Relaxed crystal structures

ZrCl2 (P63/mmc), relaxed in r2SCAN+D4:
{"group": "P6_3/mmc", "cell": {"a": 3.396, "c": 13.159}, "sites": [["Zr", "2c", "1/3", "2/3", 0.25], ["Cl", "4f", "1/3", "2/3", 0.62]]}

GeI2 (P63/mmc), relaxed in r2SCAN+D4:
{"group": "P6_3/mmc", "cell": {"a": 4.108, "c": 14.851}, "sites": [["Ge", "2c", "1/3", "2/3", 0.25], ["I", "4f", "1/3", "2/3", 0.6207]]}

ArAs2 (P63/mmc), relaxed in r2SCAN+D4:
{"group": "P6_3/mmc", "cell": {"a": 3.573, "c": 16.486}, "sites": [["Ar", "2c", "1/3", "2/3", 0.25], ["As", "4f", "1/3", "2/3", 0.5415]]}

ArAs2 (P63/mmc), relaxed in r2SCAN+rVV10:
{"group": "P6_3/mmc", "cell": {"a": 3.568, "c": 16.155}, "sites": [["Ar", "2c", "1/3", "2/3", 0.25], ["As", "4f", "1/3", "2/3", 0.5424]]}

As2Xe (P63/mmc), relaxed in r2SCAN+D4:
{"group": "P6_3/mmc", "cell": {"a": 3.707, "c": 17.2}, "sites": [["Xe", "2c", "1/3", "2/3", 0.25], ["As", "4f", "1/3", "2/3", 0.5388]]}

As2Kr (P63/mmc), relaxed in r2SCAN+D4:
{"group": "P6_3/mmc", "cell": {"a": 3.607, "c": 16.866}, "sites": [["Kr", "2c", "1/3", "2/3", 0.25], ["As", "4f", "1/3", "2/3", 0.5403]]}

NeP2 (P63/mmc), relaxed in r2SCAN+D4:
{"group": "P6_3/mmc", "cell": {"a": 3.26, "c": 14.799}, "sites": [["Ne", "2c", "1/3", "2/3", 0.25], ["P", "4f", "1/3", "2/3", 0.5414]]}

NeAs2 (P63/mmc), relaxed in r2SCAN+D4:
{"group": "P6_3/mmc", "cell": {"a": 3.563, "c": 14.679}, "sites": [["Ne", "2c", "1/3", "2/3", 0.25], ["As", "4f", "1/3", "2/3", 0.5467]]}
